Relaxed surfaces of Na3LiCd2Bi2O (Immm)

Miller indices refer to the conventional cell with roughly a = 4.7 Å, b = 4.5 Å, c = 18.7 Å. A slab's termination, or an adsorbate's site, needn't be the most stable one. Unless it was free, the lattice is the bulk crystal's, which may come from another functional.

A (011) slab (6 Bi, 6 Cd, 3 Li, 9 Na and 3 O atoms), relaxed in r2SCAN+rVV10 with the first 9 atoms held:
27
Lattice="4.6907 0 0 -2.3453 9.7062 0 0 0 27.3105" pbc="T T F"
Na 2.345 6.525 11.768
Na 0 8.673 12.277
O 2.345 8.673 12.277
Na 0 1.114 12.786
Cd 2.345 3.575 13.37
Bi 0 5.47 13.819
Li 2.345 8.156 14.456
Bi 2.345 1.136 15.093
Cd 0 3.031 15.542
Na 2.345 7.563 7.64
Na 0 1.97 8.469
Na 0 9.425 8.594
O 2.345 9.488 8.634
Cd 2.345 4.431 8.882
Bi 0 6.101 9.04
Li 2.345 9.18 10.442
Bi 2.345 2.14 10.7
Cd 0 4.023 11.213
Na 2.345 5.419 16.16
O 2.345 7.686 16.35
Na 0 7.701 16.434
Na 0 0.166 16.965
Cd 2.345 2.489 17.906
Li 2.345 7.49 18.19
Bi 0 4.319 18.321
Bi 0 9.6 19.506
Cd 0 1.615 19.694

A (011) slab (6 Bi, 6 Cd, 3 Li, 9 Na and 3 O atoms), relaxed in r2SCAN+rVV10 with the first 9 atoms held:
27
Lattice="4.6907 0 0 -2.3453 9.7062 0 0 0 27.2571" pbc="T T F"
Bi 2.345 2.17 11.768
Cd 0 4.064 12.217
Na 2.345 6.525 12.801
Na 0 8.673 13.31
O 2.345 8.673 13.31
Na 0 1.114 13.819
Cd 2.345 3.575 14.403
Bi 0 5.47 14.852
Li 2.345 8.156 15.489
Bi 2.345 3.587 7.169
Cd 0 5.023 7.95
Na 2.345 7.595 8.518
Na 0 1.949 9.12
Na 0 9.617 9.423
O 2.345 9.509 9.601
Cd 2.345 4.588 9.982
Bi 0 6.541 10.522
Li 2.345 9.101 11.385
Bi 2.345 1.272 16.441
Cd 0 3.202 16.795
Na 2.345 5.472 16.888
Na 0 7.618 17.381
O 2.345 7.689 17.467
Na 0 0.129 18.201
Cd 2.345 3.025 18.921
Li 2.345 6.785 19.057
Bi 0 4.638 19.501

A (013) slab (6 Bi, 6 Cd, 3 Li, 9 Na and 3 O atoms), relaxed in r2SCAN+rVV10 with the first 9 atoms held:
27
Lattice="4.6907 0 0 -2.3453 11.5901 0 0 0 25.2235" pbc="T T F"
Li 0 1.298 11.06
Na 2.345 9.792 11.605
Cd 2.345 6.456 11.98
Bi 2.345 3.548 12.66
O 0 0 12.884
Na 2.345 0 12.884
Bi 0 8.042 13.109
Cd 0 5.134 13.789
Na 0 1.798 14.164
Na 0 0.672 8.061
Li 0 3.934 8.288
Cd 2.345 8.91 8.345
Bi 2.345 6.044 8.813
Bi 0 10.49 9.131
O 0 2.494 9.4
Na 2.345 2.456 9.567
Cd 0 7.55 10.117
Na 0 4.37 10.785
Li 2.345 10.516 14.461
Na 2.345 7.352 15.498
Cd 2.345 4.021 15.736
O 2.345 9.488 15.941
Na 0 9.362 16.095
Bi 2.345 1.078 16.543
Bi 0 5.489 16.836
Cd 0 2.625 17.311
Na 2.345 10.873 17.619

A (010) slab (10 Bi, 10 Cd, 5 Li, 15 Na and 5 O atoms), relaxed in r2SCAN+rVV10 with the first 9 atoms held:
45
Lattice="4.6907 0 0 0 18.8887 0 0 0 23.7777" pbc="T T F"
O 0 0 11.889
Na 2.345 0 11.889
Na 0 2.207 11.889
Cd 2.345 4.737 11.889
Bi 0 6.683 11.889
Li 2.345 9.444 11.889
Bi 0 12.205 11.889
Cd 2.345 14.152 11.889
Na 0 16.682 11.889
Bi 0 6.713 7.089
Bi 0 12.176 7.089
Na 0 2.129 7.546
Cd 2.345 5.099 7.451
Cd 2.345 13.79 7.451
Na 0 16.76 7.546
O 0 0 8.106
Na 2.345 0 8.058
Li 2.345 9.444 8.051
Cd 0 4.882 9.507
Cd 0 14.006 9.507
Bi 2.345 2.878 9.573
Bi 2.345 16.011 9.573
Na 2.345 7.219 9.754
Na 2.345 11.67 9.754
Li 0 0 9.948
Na 0 9.444 9.853
O 2.345 9.444 9.887
Li 0 0 13.83
Na 0 9.444 13.924
O 2.345 9.444 13.891
Na 2.345 7.219 14.024
Na 2.345 11.67 14.024
Bi 2.345 2.878 14.205
Bi 2.345 16.011 14.205
Cd 0 4.882 14.271
Cd 0 14.006 14.271
O 0 0 15.672
Na 2.345 0 15.72
Li 2.345 9.444 15.727
Na 0 2.129 16.232
Na 0 16.76 16.232
Cd 2.345 5.099 16.327
Cd 2.345 13.79 16.327
Bi 0 6.713 16.688
Bi 0 12.176 16.688

A (015) slab (8 Bi, 8 Cd, 4 Li, 12 Na and 4 O atoms), relaxed in r2SCAN+rVV10 with the first 14 atoms held:
36
Lattice="4.6907 0 0 -2.3453 14.6483 0 0 0 25.7043" pbc="T T F"
Bi 2.345 0.068 10.964
Cd 2.345 3.054 11.031
Na 2.345 6.378 11.498
Li 2.345 9.513 11.742
Na 2.345 12.648 11.985
Cd 0 1.324 12.453
Bi 0 4.309 12.519
Na 0 7.801 13.185
O 2.345 7.801 13.185
Bi 0 11.293 13.852
Cd 0 14.278 13.918
Na 2.345 2.954 14.386
Li 2.345 6.089 14.629
Na 2.345 9.224 14.872
Na 0 13.585 7.484
Bi 2.345 3.471 7.999
O 2.345 13.547 7.955
Cd 2.345 6.35 8.267
Na 0 0.998 8.617
Na 2.345 9.662 8.592
Li 2.345 12.447 9.3
Bi 0 7.711 9.385
Cd 0 4.567 9.464
Na 0 10.904 10.546
O 2.345 10.966 10.457
Cd 2.345 12.456 15.471
Bi 0 0.871 15.635
Na 0 4.561 15.829
O 2.345 4.448 16.045
Li 2.345 2.85 16.858
Bi 0 7.699 16.919
Cd 0 10.794 16.884
Na 0 13.955 17.467
Na 2.345 5.847 17.774
Cd 2.345 9.018 18.087
Bi 2.345 11.859 18.457
